Relaxed structures: P6/mmm NbB2(10-11) on I4/mmm In(101)

5 cells of NbB2(10-11) on 7 of In(101), with [10-1-2] along [15-1]; the film is strained by +2.6% and −1.6% in the plane and +0.3% along its normal. The learned potential PET-MAD placed the film on the substrate, for up to three pairs of terminations. DFT then relaxed up to 6 Å on each side of the interface, with the rest of the substrate held and the rest of the film rigid, and the same atoms of each slab alone.

The interface (60 B, 35 In and 30 Nb atoms), relaxed in r2SCAN+rVV10:
125
Lattice="-8.2675 2.8819 0 -6.614 -5.7638 0 0 0 38.4" pbc="T T F"
In -8.268 -4.714 7.227
In -13.228 -1.832 7.227
In -9.921 -1.832 7.227
In -6.614 -1.832 7.227
In -3.307 -1.832 7.227
In -8.268 1.05 7.227
In -4.96 1.05 7.227
In -6.614 -5.7 9.934
In -11.574 -2.818 9.934
In -8.267 -2.818 9.934
In -4.96 -2.818 9.934
In -9.921 0.064 9.934
In -6.614 0.064 9.934
In -3.307 0.064 9.934
In -9.921 -3.795 12.565
In -6.614 -3.795 12.565
In -11.575 -0.913 12.565
In -8.268 -0.913 12.565
In -4.96 -0.913 12.565
In -1.653 -0.913 12.565
In -6.614 1.969 12.565
In -8.214 -4.847 15.176
In -9.952 -1.961 15.233
In -6.655 -1.911 15.184
In -4.941 0.951 15.212
In -13.234 -1.875 15.31
In -8.206 0.932 15.28
In -3.314 -1.955 15.357
In -8.557 -2.797 17.824
In -3.196 0.021 17.802
In -6.664 -5.284 17.936
In -5.536 -2.253 17.948
In -11.61 -1.932 17.96
In -9.532 0.414 17.962
In -6.288 0.855 17.968
B -14.03 -2.726 20.204
B -9.403 -2.728 20.176
B -4.755 -2.727 20.183
B -8.403 0.153 20.183
B -3.774 0.157 20.174
Nb -11.709 -3.535 20.552
Nb -7.073 -3.527 20.553
Nb -10.709 -0.653 20.566
Nb -1.455 -0.652 20.554
Nb -6.082 -0.648 20.567
B -9.356 -4.352 20.726
B -12.985 -1.475 20.723
B -8.359 -1.472 20.714
B -3.723 -1.476 20.721
B -7.372 1.408 20.733
B -8.268 -4.729 22.212
B -11.909 -1.851 22.212
B -7.278 -1.846 22.212
B -2.649 -1.849 22.213
B -6.287 1.034 22.215
Nb -14.189 -2.667 22.584
Nb -9.555 -2.67 22.576
Nb -4.927 -2.669 22.575
Nb -8.566 0.212 22.579
Nb -3.935 0.213 22.575
B -11.853 -3.481 22.905
B -7.225 -3.478 22.904
B -10.862 -0.599 22.91
B -6.232 -0.598 22.91
B -1.603 -0.598 22.905
B -10.747 -3.864 24.301
B -6.119 -3.863 24.302
B -9.755 -0.982 24.302
B -5.126 -0.983 24.301
B -8.765 1.9 24.303
Nb -8.412 -4.677 24.663
Nb -12.05 -1.798 24.66
Nb -7.421 -1.798 24.66
Nb -2.794 -1.795 24.661
Nb -6.428 1.085 24.661
B -14.345 -2.613 25
B -9.716 -2.613 25
B -5.086 -2.613 25
B -8.723 0.269 25
B -4.094 0.269 25
B -13.256 -2.992 26.397
B -8.627 -2.992 26.397
B -3.997 -2.992 26.397
B -7.635 -0.11 26.397
B -3.005 -0.11 26.397
Nb -10.939 -3.799 26.743
Nb -6.309 -3.799 26.743
Nb -9.947 -0.917 26.743
Nb -5.317 -0.917 26.743
Nb -8.955 1.964 26.743
B -8.608 -4.612 27.093
B -12.246 -1.73 27.093
B -7.616 -1.73 27.093
B -2.986 -1.73 27.093
B -6.624 1.151 27.093
B -7.527 -4.99 28.492
B -11.165 -2.108 28.492
B -6.535 -2.108 28.492
B -10.173 0.773 28.492
B -5.543 0.773 28.492
Nb -13.47 -2.917 28.825
Nb -8.84 -2.917 28.825
Nb -4.21 -2.917 28.825
Nb -7.848 -0.036 28.825
Nb -3.218 -0.036 28.825
B -11.112 -3.74 29.185
B -6.483 -3.74 29.185
B -10.12 -0.858 29.185
B -5.49 -0.858 29.185
B -9.128 2.024 29.185
Nb -7.725 -4.921 30.825
B -10.054 -4.107 30.787
B -5.424 -4.107 30.787
Nb -11.363 -2.039 30.825
Nb -6.733 -2.039 30.825
B -9.062 -1.226 30.787
B -4.432 -1.226 30.787
Nb -10.371 0.842 30.825
Nb -5.741 0.843 30.825
B -8.07 1.656 30.787
B -13.577 -2.88 31.209
B -8.948 -2.88 31.209
B -4.318 -2.88 31.209
B -7.955 0.002 31.209
B -3.326 0.002 31.209

The strained slab of P6/mmm NbB2(10-11) alone (60 B and 30 Nb atoms), relaxed in r2SCAN+rVV10:
90
Lattice="-8.2675 2.8819 0 -6.614 -5.7638 0 0 0 25.6" pbc="T T F"
B -14.138 -2.678 7.295
B -9.508 -2.678 7.295
B -4.878 -2.678 7.295
B -8.516 0.204 7.295
B -3.886 0.203 7.295
B -9.411 -4.324 7.676
Nb -11.757 -3.506 7.693
Nb -7.127 -3.506 7.693
B -13.048 -1.442 7.675
B -8.418 -1.441 7.675
B -3.788 -1.442 7.675
Nb -10.765 -0.624 7.693
Nb -6.135 -0.624 7.693
Nb -1.505 -0.624 7.693
B -7.426 1.44 7.675
B -8.342 -4.696 9.318
B -11.98 -1.814 9.318
B -7.35 -1.814 9.318
B -2.72 -1.814 9.318
B -6.358 1.068 9.318
Nb -14.252 -2.643 9.689
Nb -9.623 -2.643 9.689
Nb -4.993 -2.643 9.689
Nb -8.63 0.239 9.689
Nb -4.001 0.239 9.689
B -11.915 -3.451 10.01
B -7.285 -3.451 10.01
B -10.922 -0.569 10.01
B -6.293 -0.569 10.01
B -1.663 -0.569 10.01
B -10.805 -3.835 11.401
B -6.175 -3.835 11.401
B -9.813 -0.953 11.401
B -5.183 -0.953 11.401
B -8.821 1.929 11.401
Nb -8.459 -4.649 11.763
Nb -12.097 -1.767 11.763
Nb -7.467 -1.767 11.763
Nb -2.837 -1.767 11.763
Nb -6.475 1.115 11.763
B -14.403 -2.583 12.101
B -9.774 -2.583 12.101
B -5.144 -2.583 12.101
B -8.781 0.299 12.101
B -4.152 0.299 12.101
B -13.314 -2.963 13.497
B -8.684 -2.963 13.497
B -4.055 -2.963 13.497
B -7.692 -0.081 13.497
B -3.063 -0.081 13.497
Nb -10.997 -3.77 13.844
Nb -6.367 -3.77 13.844
Nb -10.005 -0.888 13.844
Nb -5.375 -0.888 13.844
Nb -9.013 1.994 13.844
B -8.666 -4.583 14.194
B -12.304 -1.701 14.194
B -7.674 -1.701 14.194
B -3.044 -1.701 14.194
B -6.682 1.181 14.194
B -7.585 -4.961 15.592
B -11.223 -2.079 15.592
B -6.593 -2.079 15.592
B -10.231 0.803 15.592
B -5.601 0.803 15.592
Nb -13.528 -2.888 15.925
Nb -8.898 -2.888 15.925
Nb -4.268 -2.888 15.925
Nb -7.906 -0.006 15.925
Nb -3.276 -0.006 15.925
B -11.17 -3.711 16.285
B -6.54 -3.711 16.285
B -10.178 -0.829 16.285
B -5.548 -0.829 16.285
B -9.186 2.053 16.285
Nb -7.783 -4.892 17.926
B -10.112 -4.078 17.887
B -5.482 -4.078 17.887
Nb -11.421 -2.01 17.926
Nb -6.791 -2.01 17.926
B -9.12 -1.196 17.887
B -4.49 -1.196 17.887
Nb -10.429 0.872 17.926
Nb -5.799 0.872 17.926
B -8.128 1.686 17.887
B -13.635 -2.85 18.309
B -9.005 -2.85 18.309
B -4.376 -2.85 18.309
B -8.013 0.032 18.309
B -3.384 0.032 18.309
